Relaxed point defects in Al2GeTe (I-42d)

Each is one defect in a periodic cell, named by the atoms that it adds and removes. Nearby atoms may have rearranged, and its site needn't be the most stable one. Unless it was free, the lattice is the bulk crystal's, which may come from another functional.

Te in place of one Ge atom (Al64Ge31Te33, charge +2), relaxed in r2SCAN:
128
Lattice="11.9641 11.9641 0 -11.9641 11.9641 0 0 11.9641 11.965" pbc="T T T"
Ge -0.001 6.011 0.002
Te -2.987 8.97 0.001
Te 2.992 8.971 0.001
Ge -5.953 11.967 0.002
Ge 5.953 11.964 0
Te -2.988 14.948 0.001
Te 8.959 14.969 0.023
Ge 0.001 17.918 0
Ge 5.981 17.949 0.005
Te 3.005 20.912 0.013
Te -0.004 23.922 0
Al -1.239 4.531 1.493
Al -4.739 7.484 1.489
Al 1.248 7.491 1.504
Al -7.18 10.467 1.484
Al -1.234 10.471 1.488
Al 4.728 10.461 1.498
Al -4.725 13.462 1.506
Al 1.24 13.454 1.495
Al 7.175 13.46 1.489
Al -1.245 16.431 1.497
Al 4.734 16.445 1.481
Al -7.197 16.472 1.521
Al -4.76 19.417 1.528
Al 1.234 19.399 1.492
Al -10.551 13.625 1.668
Al -1.422 22.268 1.667
Te 2.989 5.98 2.993
Ge 0 8.98 2.99
Ge 5.973 8.973 2.993
Te -2.988 11.958 2.991
Te 2.99 11.96 2.991
Te 8.943 11.981 3.008
Ge 0.004 14.948 2.989
Ge -5.971 14.954 2.995
Ge 5.975 14.969 2.994
Ge 11.912 14.994 3.027
Te -2.988 17.932 2.994
Te 2.991 17.943 2.984
Te 8.966 17.949 2.99
Ge 0.044 20.9 3.024
Ge 5.984 20.93 2.997
Te 3.011 23.905 3.003
Al -1.491 7.737 4.481
Al -4.484 10.218 4.48
Al 1.501 10.21 4.476
Al -7.456 13.735 4.511
Al -1.5 13.715 4.476
Al 4.482 13.709 4.48
Al -10.459 16.215 4.502
Al -4.486 16.194 4.495
Al 1.492 16.192 4.477
Al 7.476 16.199 4.486
Al -7.477 19.693 4.495
Al -1.507 19.672 4.503
Al 4.484 19.693 4.487
Al -4.51 22.149 4.511
Al 1.492 22.185 4.528
Al -1.497 25.668 4.534
Ge -2.997 8.969 5.974
Ge 2.992 8.984 5.981
Te 0.004 11.96 5.973
Ge -2.99 14.948 5.98
Ge 2.997 14.969 5.974
Ge 8.96 14.965 5.992
Te -5.979 17.941 5.985
Te 0.006 17.938 5.984
Te 5.985 17.945 5.984
Te 11.962 17.944 5.985
Ge -2.986 20.938 5.987
Ge 2.999 20.934 5.99
Te -5.978 23.928 5.982
Te -0.002 23.922 5.995
Te 5.981 23.921 5.983
Ge 2.983 26.919 5.985
Al -1.739 10.469 7.44
Al 1.745 13.458 7.432
Al -4.25 13.466 7.462
Al -7.73 16.446 7.475
Al -1.773 16.469 7.458
Al 4.236 16.451 7.48
Al -10.188 19.418 7.451
Al -4.231 19.438 7.471
Al 1.747 19.444 7.482
Al 7.732 19.444 7.474
Al -7.709 22.42 7.468
Al -1.755 22.425 7.493
Al 4.229 22.434 7.486
Al -4.228 25.418 7.484
Al 1.753 25.425 7.485
Al -1.745 28.41 7.488
Ge 3.033 12.016 8.941
Ge 8.939 23.883 8.945
Te 0.023 14.973 8.959
Ge 8.965 17.946 8.969
Ge -2.988 17.954 8.973
Ge 3.003 17.953 8.97
Te -5.977 20.935 8.972
Te -0.002 20.932 8.972
Te 5.981 20.932 8.976
Ge -2.986 23.931 8.976
Ge 2.984 23.925 8.973
Te -5.979 26.921 8.976
Te -0.001 26.913 8.971
Te 5.977 26.909 8.972
Ge 2.99 29.9 8.969
Te -0.016 32.871 8.962
Al -1.658 13.384 10.303
Al -10.301 22.512 10.297
Al -4.509 16.724 10.443
Al -7.457 19.163 10.439
Al 1.499 16.751 10.48
Al -1.5 19.198 10.466
Al 4.483 19.193 10.479
Al -4.471 22.68 10.467
Al 1.492 22.688 10.47
Al 7.435 22.691 10.474
Al -7.431 25.167 10.475
Al -1.493 25.167 10.47
Al 4.47 25.171 10.463
Al -4.478 28.665 10.479
Al 1.5 28.654 10.463
Al -1.495 31.106 10.48
Te 3.013 14.964 11.949
Ge 5.985 17.95 11.959
Te 8.957 20.918 11.953
Ge 0.001 23.933 11.961
Te 2.99 26.913 11.963

Ge in place of one Te atom (Al64Ge33Te31, charge -2), relaxed in r2SCAN:
128
Lattice="11.9641 11.9641 0 -11.9641 11.9641 0 0 11.9641 11.965" pbc="T T T"
Ge -0.007 5.979 0.005
Ge 5.986 5.986 -0.001
Te 8.977 14.949 0.005
Te -8.972 14.95 0.011
Ge 0.005 17.957 0.001
Te -2.986 20.935 0.006
Te 2.993 20.94 0.008
Ge 0 23.933 0.031
Al -1.221 4.472 1.512
Al -4.739 7.485 1.497
Al 1.25 7.468 1.496
Al -7.237 10.503 1.512
Al -1.232 10.475 1.478
Al 4.75 10.458 1.49
Al 7.239 13.434 1.515
Al -10.728 13.467 1.549
Al -4.749 13.471 1.494
Al 1.234 13.456 1.484
Al 4.742 16.45 1.493
Al -7.218 16.452 1.494
Al -1.248 16.458 1.487
Al -4.742 19.442 1.5
Al 1.22 19.459 1.516
Al -1.236 22.426 1.539
Ge -5.99 8.982 2.986
Ge 0.001 8.974 2.983
Te -2.993 11.963 2.987
Te 2.992 11.96 2.987
Ge -5.993 14.953 3.002
Ge 0.003 14.963 2.984
Ge 5.991 14.955 2.987
Te -8.974 17.934 2.997
Te -2.994 17.946 2.992
Te 2.99 17.946 2.99
Te 8.97 17.943 2.988
Ge -5.975 20.941 3
Ge 0.045 20.965 3.033
Te -2.983 23.934 3.004
Te 2.972 23.91 3.012
Ge -0.05 26.899 3.035
Al -1.488 7.723 4.489
Al -4.499 10.22 4.49
Al 1.5 10.208 4.482
Al -7.519 13.72 4.483
Al -1.497 13.721 4.482
Al 4.501 13.712 4.493
Al -10.461 16.144 4.491
Al -4.492 16.2 4.482
Al 1.491 16.206 4.491
Al 7.494 16.176 4.5
Al -7.474 19.691 4.485
Al -1.506 19.745 4.487
Al 4.468 19.722 4.501
Al -4.451 22.169 4.48
Al 1.325 22.34 4.66
Al -1.331 25.513 4.655
Ge 2.949 20.969 5.948
Ge -2.948 26.898 5.941
Ge -2.993 8.974 5.975
Te 0.004 11.961 5.984
Ge -2.993 14.963 5.983
Ge 2.995 14.963 5.979
Te -5.978 17.943 5.988
Te 5.985 17.944 5.979
Te 0.002 17.955 5.982
Ge -8.968 20.94 5.985
Ge -2.964 20.986 6.021
Te -5.965 23.927 5.984
Ge 0.005 23.937 5.979
Te 5.972 23.923 5.986
Ge 2.963 26.879 6.028
Te 0.004 29.896 5.983
Al -1.578 22.601 7.306
Al 1.59 25.251 7.313
Al -1.755 10.464 7.483
Al -4.237 13.453 7.47
Al 1.76 13.463 7.481
Al -7.752 16.432 7.468
Al -1.744 16.462 7.474
Al 4.238 16.455 7.485
Al -10.214 19.43 7.47
Al 7.733 19.437 7.477
Al -4.206 19.461 7.463
Al 1.762 19.477 7.485
Al -7.72 22.44 7.478
Al 4.187 22.423 7.485
Al -4.177 25.434 7.477
Al -1.753 28.375 7.486
Ge -2.957 23.885 8.931
Ge 2.972 23.975 8.94
Ge -2.989 11.968 8.98
Te -5.98 14.952 8.973
Te 0.003 14.955 8.977
Ge -2.982 17.956 8.975
Ge 2.99 17.955 8.969
Te -5.979 20.935 8.974
Te -0.007 20.949 8.959
Te 5.98 20.93 8.972
Ge -8.966 23.931 8.983
Te -5.975 26.918 8.971
Te 0.016 26.903 8.957
Ge -2.982 29.906 8.964
Ge 2.988 29.903 8.976
Te -0.001 32.898 8.976
Al -4.466 22.713 10.45
Al 1.506 22.689 10.428
Al -1.498 25.166 10.425
Al -1.487 13.198 10.484
Al -4.479 16.706 10.468
Al 1.507 16.712 10.479
Al -7.484 19.192 10.466
Al -1.465 19.203 10.451
Al 4.489 19.183 10.47
Al -10.473 22.699 10.486
Al 7.475 22.679 10.473
Al -7.468 25.18 10.476
Al 4.476 25.151 10.454
Al -4.482 28.674 10.467
Al 1.468 28.655 10.452
Al -1.504 31.145 10.474
Ge 0.004 23.932 11.938
Ge -5.982 17.954 11.961
Te -2.984 20.935 11.958
Te 2.995 20.932 11.963
Ge -5.973 23.927 11.962
Ge 5.979 23.935 11.963
Te -2.988 26.914 11.959
Te 2.992 26.917 11.96
